Relaxed structures: P-3m1 Hf2N2S(0001) on P21 Te2O5(100)

7 cells of Hf2N2S(0001) on 2 of Te2O5(100), with [1-540] along [011]; the film is strained by −0.9% and −3.4% in the plane and +1.6% along its normal. The learned potential PET-MAD placed the film on the substrate, for up to three pairs of terminations. DFT then relaxed up to 6 Å on each side of the interface, with the rest of the substrate held and the rest of the film rigid, and the same atoms of each slab alone.

The interface (56 Hf, 56 N, 80 O, 28 S and 32 Te atoms), relaxed in r2SCAN+rVV10:
252
Lattice="4.6808 7.9026 0 -4.6808 7.9026 0 0 0 60.48" pbc="T T F"
O -2.977 5.208 6.772
O 1.704 5.208 6.772
O 0.927 2.917 7.963
O 0.928 10.819 7.963
Te 1.797 4.562 8.431
Te 1.797 12.464 8.431
Te 0.091 1.403 8.985
O -1.852 6.149 8.988
O 2.829 6.149 8.988
Te 0.091 9.305 8.985
O -2.901 8.504 9.151
O 1.78 8.504 9.151
O -1.591 3.527 9.454
O -1.59 11.43 9.454
O 0.649 5.089 9.892
O 0.65 12.991 9.892
O -0.583 8.008 10.525
O 4.097 8.008 10.525
O 0.486 2.457 10.566
Te -2.256 7.148 10.569
Te 2.425 7.148 10.569
O 0.486 10.359 10.566
Te -0.515 3.996 11.084
Te -0.515 11.899 11.084
O -1.377 5.565 11.596
O -1.377 13.467 11.596
O -1.627 2.798 12.125
O -1.627 10.7 12.125
O 0.733 4.26 12.517
O 0.733 12.162 12.517
O -3.696 9.383 13.158
O 0.985 9.383 13.158
Te -2.845 10.977 13.597
Te 1.836 10.977 13.597
O -1.902 4.661 14.098
O -1.902 12.563 14.098
Te 0.009 7.883 14.182
Te 0.009 15.786 14.182
O -3.029 6.994 14.268
O 1.652 6.994 14.268
O -1.616 9.974 14.738
O 3.064 9.974 14.738
O 0.724 3.552 15.127
O 0.724 11.454 15.127
O -0.688 6.532 15.598
O -0.688 14.434 15.598
Te -2.331 5.642 15.684
Te 2.349 5.642 15.684
O 0.438 0.963 15.767
O 0.438 8.865 15.767
Te -0.505 2.549 16.269
Te -0.505 10.452 16.269
O -1.356 4.142 16.708
O -1.356 12.045 16.708
O -1.63 9.309 17.334
O 3.051 9.309 17.334
O 0.71 2.811 17.715
O 0.71 10.713 17.715
O -3.696 7.978 18.341
O 0.985 7.978 18.341
Te -2.845 9.571 18.78
Te 1.836 9.571 18.78
O -1.902 3.255 19.282
O -1.902 11.157 19.282
Te 0.009 6.478 19.365
Te 0.009 14.38 19.365
O -3.029 5.588 19.451
O 1.652 5.588 19.451
O -1.616 8.568 19.922
O 3.064 8.568 19.922
O 0.724 2.146 20.311
O 0.724 10.049 20.311
O -0.688 5.126 20.782
O -0.688 13.029 20.782
Te -2.331 4.237 20.867
Te 2.349 4.237 20.867
O -4.242 7.459 20.951
O 0.438 7.459 20.951
Te -0.505 1.143 21.452
Te -0.505 9.046 21.452
O -1.356 2.736 21.891
O -1.356 10.639 21.891
O -1.651 7.917 22.52
O 3.05 7.877 22.499
O 0.729 9.311 22.888
O 0.659 1.363 22.959
O -3.617 6.493 23.538
O 1.015 6.591 23.504
Te -2.86 8.131 23.998
Te 1.87 8.178 23.972
O 1.29 4.093 24.255
Te -0.206 5.229 24.401
O 1.248 11.803 24.415
Te -0.247 13.019 24.437
O 2.903 9.736 24.497
O -2.011 9.764 24.527
O 3.177 7.128 25.067
O -1.475 7.26 25.05
O 0.85 8.681 25.498
O -3.887 8.453 25.67
O -1.119 11.846 25.825
O -1.041 3.949 25.856
Te 2.099 10.809 25.862
Te -2.746 10.899 25.887
O 0.4 5.979 26.081
O 0.505 13.739 26.07
Te 4.21 7.367 26.749
Te -0.535 7.558 26.745
O 3.526 9.052 27.307
O -1.785 9.711 27.251
O 2.875 6.261 27.494
O -2.057 6.636 27.486
N 0.143 15.187 28.795
N 0.652 2.703 29.177
Hf -1.985 10.148 29.164
N -0.677 11.763 29.228
N 1.801 9.448 29.341
N -1.985 4.673 29.38
Hf 3.202 5.744 29.4
N 1.13 6.012 29.385
Hf -2.558 6.681 29.365
Hf 3.879 9.171 29.368
N -1.246 8.261 29.501
Hf -0.028 4.459 29.999
Hf 1.217 11.302 29.977
Hf 0.662 7.908 30.083
S 2.837 7.486 31.592
S -1.321 2.931 31.778
S 2.02 4.118 31.795
S -0.672 6.359 31.842
S -3.319 8.623 31.769
S 0.69 13.188 31.757
S 0.038 9.78 31.863
Hf 0.692 2.6 33.591
Hf -1.999 4.88 33.628
Hf 1.348 5.977 33.616
Hf -1.339 8.27 33.619
Hf 2.013 9.4 33.635
Hf -0.669 11.667 33.619
Hf 0.032 15.049 33.59
N -0.006 4.495 34.137
N 3.344 5.662 34.131
N -2.679 6.765 34.148
N 0.681 7.885 34.117
N 4.005 9.017 34.132
N 1.333 11.289 34.138
N -2.007 10.162 34.151
N 0.694 2.61 35.851
N -1.98 4.868 35.851
N 1.363 5.997 35.851
N -1.312 8.255 35.851
N 2.032 9.383 35.851
N -0.643 11.641 35.851
N 0.026 15.028 35.851
Hf -0.658 1.116 36.327
Hf 0.01 4.503 36.327
Hf -2.664 6.76 36.327
Hf 0.679 7.889 36.327
Hf -1.995 10.147 36.327
Hf 1.348 11.276 36.327
Hf -1.327 13.534 36.327
S -1.324 2.992 38.234
S 2.02 4.121 38.234
S -0.655 6.379 38.234
S 2.688 7.508 38.234
S -3.33 8.637 38.234
S 0.014 9.766 38.234
S 0.682 13.153 38.234
Hf 0.683 2.616 40.143
Hf -1.992 4.874 40.143
Hf 1.352 6.003 40.143
Hf -1.323 8.261 40.143
Hf 2.02 9.39 40.143
Hf -0.654 11.648 40.143
Hf 0.014 15.035 40.143
N -0.001 4.509 40.619
N -2.676 6.766 40.619
N 0.668 7.895 40.619
N 4.011 9.024 40.619
N -2.007 10.153 40.619
N 1.337 11.282 40.619
N -1.338 13.54 40.619
N 0.694 2.61 42.346
N -1.98 4.868 42.346
N 1.363 5.997 42.346
N -1.312 8.255 42.346
N 2.032 9.383 42.346
N -0.643 11.641 42.346
N 0.026 15.028 42.346
Hf -0.658 1.116 42.822
Hf 0.01 4.503 42.822
Hf -2.664 6.76 42.822
Hf 0.679 7.889 42.822
Hf -1.995 10.147 42.822
Hf 1.348 11.276 42.822
Hf -1.327 13.534 42.822
S -1.324 2.992 44.729
S 2.02 4.121 44.729
S -0.655 6.379 44.729
S 2.688 7.508 44.729
S -3.33 8.637 44.729
S 0.014 9.766 44.729
S 0.682 13.153 44.729
Hf 0.683 2.616 46.638
Hf -1.992 4.874 46.638
Hf 1.352 6.003 46.638
Hf -1.323 8.261 46.638
Hf 2.02 9.39 46.638
Hf -0.654 11.648 46.638
Hf 0.014 15.035 46.638
N -0.001 4.509 47.114
N -2.676 6.766 47.114
N 0.668 7.895 47.114
N 4.011 9.024 47.114
N -2.007 10.153 47.114
N 1.337 11.282 47.114
N -1.338 13.54 47.114
N 0.694 2.61 48.841
N -1.98 4.868 48.841
N 1.363 5.997 48.841
N -1.312 8.255 48.841
N 2.032 9.383 48.841
N -0.643 11.641 48.841
N 0.026 15.028 48.841
Hf -0.659 1.115 49.321
Hf 0.009 4.502 49.321
Hf -2.665 6.76 49.321
Hf 0.678 7.889 49.321
Hf -1.997 10.147 49.321
Hf 1.347 11.276 49.321
Hf -1.328 13.534 49.321
S -1.305 2.987 51.224
S 2.038 4.116 51.224
S -0.637 6.374 51.224
S 2.707 7.503 51.224
S -3.312 8.631 51.224
S 0.032 9.761 51.224
S 0.701 13.147 51.224
Hf 0.702 2.606 53.13
Hf -1.972 4.864 53.13
Hf 1.371 5.993 53.13
Hf -1.304 8.251 53.13
Hf 2.04 9.38 53.13
Hf -0.635 11.638 53.13
Hf 0.034 15.025 53.13
N -0.645 1.11 53.704
N 0.023 4.496 53.704
N -2.651 6.754 53.704
N 0.692 7.883 53.704
N -1.982 10.141 53.704
N 1.361 11.27 53.704
N -1.314 13.528 53.704

The strained slab of P-3m1 Hf2N2S(0001) alone (56 Hf, 56 N and 28 S atoms), relaxed in r2SCAN+rVV10:
140
Lattice="4.6808 7.9026 0 -4.6808 7.9026 0 0 0 38.4" pbc="T T F"
N 0.677 2.607 6.987
N -1.997 4.865 6.987
N 1.346 5.994 6.987
N -1.329 8.252 6.987
N 2.015 9.381 6.987
N -0.66 11.639 6.987
N 0.009 15.025 6.987
Hf -0.001 4.495 7.551
Hf -2.676 6.753 7.551
Hf 0.667 7.882 7.551
Hf 4.011 9.011 7.551
Hf -2.007 10.14 7.551
Hf 1.336 11.269 7.551
Hf -1.339 13.527 7.551
S -1.33 2.985 9.447
S 2.014 4.114 9.447
S -0.661 6.372 9.447
S 2.682 7.501 9.447
S -3.336 8.63 9.447
S 0.008 9.758 9.447
S 0.676 13.145 9.447
Hf 0.693 2.599 11.363
Hf -1.982 4.857 11.363
Hf 1.362 5.986 11.363
Hf -1.313 8.244 11.363
Hf 2.03 9.373 11.363
Hf -0.644 11.631 11.363
Hf 0.024 15.018 11.363
N 0.01 4.491 11.835
N -2.665 6.748 11.835
N 0.678 7.878 11.835
N 4.022 9.006 11.834
N -1.996 10.135 11.835
N 1.347 11.264 11.835
N -1.328 13.522 11.835
N 0.71 2.588 13.562
N -1.965 4.846 13.562
N 1.379 5.975 13.562
N -1.296 8.233 13.562
N 2.047 9.362 13.562
N -0.628 11.62 13.562
N 0.041 15.007 13.562
Hf -0.643 1.094 14.039
Hf 0.026 4.481 14.039
Hf -2.649 6.739 14.039
Hf 0.695 7.868 14.039
Hf -1.98 10.126 14.039
Hf 1.363 11.254 14.039
Hf -1.311 13.512 14.039
S -1.308 2.971 15.946
S 2.035 4.1 15.946
S -0.64 6.358 15.946
S 2.704 7.487 15.946
S -3.314 8.616 15.946
S 0.029 9.745 15.946
S 0.698 13.131 15.946
Hf 0.699 2.595 17.854
Hf -1.976 4.853 17.854
Hf 1.367 5.982 17.854
Hf -1.308 8.24 17.854
Hf 2.036 9.369 17.854
Hf -0.639 11.626 17.854
Hf 0.03 15.013 17.854
N 0.015 4.487 18.331
N -2.66 6.745 18.331
N 0.683 7.874 18.331
N 4.027 9.003 18.331
N -1.991 10.132 18.331
N 1.352 11.261 18.331
N -1.323 13.519 18.331
N 0.71 2.588 20.057
N -1.965 4.846 20.057
N 1.379 5.975 20.057
N -1.296 8.233 20.057
N 2.047 9.362 20.057
N -0.628 11.62 20.057
N 0.041 15.007 20.057
Hf -0.643 1.094 20.534
Hf 0.026 4.481 20.534
Hf -2.649 6.739 20.534
Hf 0.695 7.868 20.534
Hf -1.98 10.126 20.534
Hf 1.363 11.254 20.534
Hf -1.311 13.512 20.534
S -1.308 2.971 22.441
S 2.035 4.1 22.441
S -0.64 6.358 22.441
S 2.704 7.487 22.441
S -3.314 8.616 22.441
S 0.029 9.745 22.441
S 0.698 13.131 22.441
Hf 0.699 2.595 24.349
Hf -1.976 4.853 24.349
Hf 1.367 5.982 24.349
Hf -1.308 8.24 24.349
Hf 2.036 9.369 24.349
Hf -0.639 11.626 24.349
Hf 0.03 15.013 24.349
N 0.015 4.487 24.826
N -2.66 6.745 24.826
N 0.683 7.874 24.826
N 4.027 9.003 24.826
N -1.991 10.132 24.826
N 1.352 11.261 24.826
N -1.323 13.519 24.826
N 0.71 2.588 26.552
N -1.965 4.846 26.552
N 1.379 5.975 26.552
N -1.296 8.233 26.552
N 2.047 9.362 26.552
N -0.628 11.62 26.552
N 0.041 15.007 26.552
Hf -0.644 1.094 27.032
Hf 0.025 4.481 27.032
Hf -2.65 6.738 27.032
Hf 0.694 7.867 27.032
Hf -1.981 10.125 27.032
Hf 1.362 11.254 27.032
Hf -1.312 13.512 27.032
S -1.29 2.965 28.935
S 2.053 4.094 28.935
S -0.621 6.352 28.935
S 2.722 7.481 28.935
S -3.296 8.61 28.935
S 0.047 9.739 28.935
S 0.716 13.126 28.935
Hf 0.718 2.585 30.842
Hf -1.957 4.843 30.842
Hf 1.386 5.972 30.842
Hf -1.288 8.229 30.842
Hf 2.055 9.358 30.842
Hf -0.62 11.616 30.842
Hf 0.049 15.003 30.842
N -0.63 1.088 31.416
N 0.039 4.475 31.416
N -2.636 6.733 31.416
N 0.708 7.862 31.416
N -1.967 10.12 31.416
N 1.376 11.248 31.416
N -1.298 13.506 31.416

The interface (56 Hf, 56 N, 80 O, 28 S and 32 Te atoms), relaxed in r2SCAN+rVV10:
252
Lattice="4.6808 7.9026 0 -4.6808 7.9026 0 0 0 61.44" pbc="T T F"
O -2.385 4.751 6.841
O 2.295 4.751 6.841
O 0.811 2.86 8.104
O 0.811 10.763 8.104
Te 1.845 4.409 8.532
Te 1.845 12.311 8.532
Te -0.061 1.364 9.138
O -1.935 6.081 9.074
O 2.746 6.081 9.074
Te -0.061 9.267 9.138
O -3.087 8.374 9.242
O 1.593 8.374 9.242
O -1.648 3.404 9.668
O -1.648 11.306 9.668
O 0.617 5 9.948
O 0.617 12.902 9.948
O 0.459 2.379 10.715
Te -2.396 7.048 10.664
Te 2.284 7.048 10.664
O -0.77 7.997 10.667
O 3.911 7.997 10.667
O 0.459 10.282 10.715
Te -0.511 3.946 11.224
Te -0.511 11.849 11.224
O -1.383 5.524 11.685
O -1.383 13.427 11.685
O -1.602 2.778 12.311
O -1.602 10.681 12.311
O 0.756 4.254 12.632
O 0.756 12.156 12.632
O -3.696 9.383 13.31
O 0.985 9.383 13.31
Te -2.845 10.977 13.749
Te 1.836 10.977 13.749
O -1.902 4.661 14.251
Te 0.009 7.883 14.334
O -1.902 12.563 14.251
Te 0.009 15.786 14.334
O -3.029 6.994 14.42
O 1.652 6.994 14.42
O -1.616 9.974 14.891
O 3.064 9.974 14.891
O 0.724 3.552 15.28
O 0.724 11.454 15.28
Te -2.331 5.642 15.836
Te 2.349 5.642 15.836
O -0.688 6.532 15.751
O -0.688 14.434 15.751
O 0.438 0.963 15.92
O 0.438 8.865 15.92
Te -0.505 2.549 16.421
Te -0.505 10.452 16.421
O -1.356 4.142 16.86
O -1.356 12.045 16.86
O -1.63 9.309 17.486
O 3.051 9.309 17.486
O 0.71 2.811 17.867
O 0.71 10.713 17.867
O -3.696 7.978 18.494
O 0.985 7.978 18.494
Te -2.845 9.571 18.933
Te 1.836 9.571 18.933
O -1.902 3.255 19.434
O -1.902 11.157 19.434
Te 0.009 6.478 19.518
Te 0.009 14.38 19.518
O -3.029 5.588 19.603
O 1.652 5.588 19.603
O -1.616 8.568 20.074
O 3.064 8.568 20.074
O 0.724 2.146 20.463
O 0.724 10.049 20.463
O -0.688 5.126 20.934
O -0.688 13.029 20.934
Te -2.331 4.237 21.019
Te 2.349 4.237 21.019
O -4.242 7.459 21.103
O 0.438 7.459 21.103
Te -0.505 1.143 21.605
Te -0.505 9.046 21.605
O -1.356 2.736 22.043
O -1.356 10.639 22.043
O -1.614 7.87 22.66
O 3.03 7.915 22.682
O 0.74 1.375 23.07
O 0.67 9.344 23.061
O 1.005 6.547 23.617
O -3.862 6.632 23.724
Te -2.786 8.101 24.15
Te 1.766 8.172 24.092
Te -0.087 4.994 24.543
O 1.456 3.928 24.574
O 2.671 9.787 24.603
O 1.385 12.096 24.689
Te -0.218 13.086 24.725
O -1.825 9.656 24.775
O -1.657 7.004 25.225
O 2.964 7.215 25.325
O 0.645 8.587 25.652
O -3.934 8.703 25.7
O -0.967 3.882 26.042
O 0.574 5.823 26.133
Te 2.116 10.828 26.124
O -0.877 11.758 26.142
Te -2.444 10.74 26.241
O 0.212 14.012 26.402
Te 4.115 7.856 26.75
Te -0.236 7.383 26.904
O 3.193 9.414 27.182
O -1.361 9.543 27.569
O 1.435 7.351 27.956
O -4.43 7.801 28.374
Hf -1.29 9.477 29.558
Hf 1.411 7.121 29.918
N -0.681 7.51 29.904
N 2.182 5.162 30.065
N -3.259 9.826 30.052
N 0.175 10.89 30.061
N -1.2 4.123 30.186
N 2.763 8.657 30.173
N 0.831 14.15 30.301
Hf 0.111 0.331 30.424
Hf 0.795 3.75 30.749
Hf -1.859 6.012 30.784
Hf 2.108 10.518 30.764
Hf -0.565 12.696 30.786
S -0.498 2.205 32.605
S 0.128 5.634 32.611
S -1.893 11.291 32.648
S 1.48 12.355 32.647
S 3.544 6.742 32.654
S -2.551 7.85 32.661
S 0.861 9.016 32.685
Hf -1.174 4.125 34.494
Hf 2.17 5.247 34.474
Hf -0.519 7.519 34.461
Hf 2.805 8.628 34.468
Hf -3.189 9.758 34.478
Hf 0.152 10.874 34.486
Hf 0.818 14.302 34.482
N 0.13 0.378 35.008
N 0.806 3.752 34.997
N -1.861 6.009 35
N 1.469 7.134 35.005
N -1.208 9.398 35.012
N 2.152 10.535 35.003
N -0.529 12.78 34.999
N -1.173 4.111 36.717
N 2.17 5.24 36.717
N -0.504 7.498 36.717
N 2.839 8.627 36.717
N -3.179 9.756 36.717
N 0.164 10.885 36.717
N 0.833 14.272 36.717
Hf 0.149 0.359 37.194
Hf 0.818 3.746 37.194
Hf -1.857 6.004 37.194
Hf 1.486 7.133 37.194
Hf -1.188 9.391 37.194
Hf 2.155 10.52 37.194
Hf -0.52 12.778 37.194
S -0.516 2.236 39.1
S 0.152 5.623 39.1
S 3.496 6.752 39.1
S -2.522 7.881 39.1
S 0.821 9.01 39.1
S -1.854 11.268 39.1
S 1.49 12.397 39.1
Hf -1.184 4.118 41.009
Hf 2.159 5.247 41.009
Hf -0.516 7.505 41.009
Hf 2.828 8.634 41.009
Hf -3.191 9.763 41.009
Hf 0.153 10.892 41.009
Hf 0.822 14.279 41.009
N 0.138 0.365 41.485
N 0.806 3.752 41.485
N -1.868 6.01 41.485
N 1.475 7.139 41.485
N -1.2 9.397 41.485
N 2.144 10.526 41.485
N -0.531 12.784 41.485
N -1.173 4.111 43.212
N 2.17 5.24 43.212
N -0.504 7.498 43.212
N 2.839 8.627 43.212
N -3.179 9.756 43.212
N 0.164 10.885 43.212
N 0.833 14.272 43.212
Hf 0.149 0.359 43.689
Hf 0.818 3.746 43.689
Hf -1.857 6.004 43.689
Hf 1.486 7.133 43.689
Hf -1.188 9.391 43.689
Hf 2.155 10.52 43.689
Hf -0.52 12.778 43.689
S -0.516 2.236 45.595
S 0.152 5.623 45.595
S 3.496 6.752 45.595
S -2.522 7.881 45.595
S 0.821 9.01 45.595
S -1.854 11.268 45.595
S 1.49 12.397 45.595
Hf -1.184 4.118 47.504
Hf 2.159 5.247 47.504
Hf -0.516 7.505 47.504
Hf 2.828 8.634 47.504
Hf -3.191 9.763 47.504
Hf 0.153 10.892 47.504
Hf 0.822 14.279 47.504
N 0.138 0.365 47.98
N 0.806 3.752 47.98
N -1.868 6.01 47.98
N 1.475 7.139 47.98
N -1.2 9.397 47.98
N 2.144 10.526 47.98
N -0.531 12.784 47.98
N -1.173 4.111 49.707
N 2.17 5.24 49.707
N -0.504 7.498 49.707
N 2.839 8.627 49.707
N -3.179 9.756 49.707
N 0.164 10.885 49.707
N 0.833 14.272 49.707
Hf 0.148 0.359 50.187
Hf 0.817 3.746 50.187
Hf -1.858 6.004 50.187
Hf 1.485 7.133 50.187
Hf -1.189 9.391 50.187
Hf 2.154 10.52 50.187
Hf -0.521 12.777 50.187
S -0.498 2.231 52.09
S 0.17 5.617 52.09
S 3.514 6.746 52.09
S -2.504 7.875 52.09
S 0.839 9.004 52.09
S -1.836 11.262 52.09
S 1.508 12.391 52.09
Hf -1.165 4.108 53.997
Hf 2.178 5.237 53.997
Hf -0.496 7.495 53.997
Hf 2.847 8.624 53.997
Hf -3.171 9.753 53.997
Hf 0.172 10.882 53.997
Hf 0.841 14.268 53.997
N 0.162 0.353 54.57
N 0.831 3.74 54.57
N -1.844 5.998 54.57
N 1.499 7.127 54.57
N -1.175 9.385 54.57
N 2.168 10.514 54.57
N -0.507 12.772 54.57
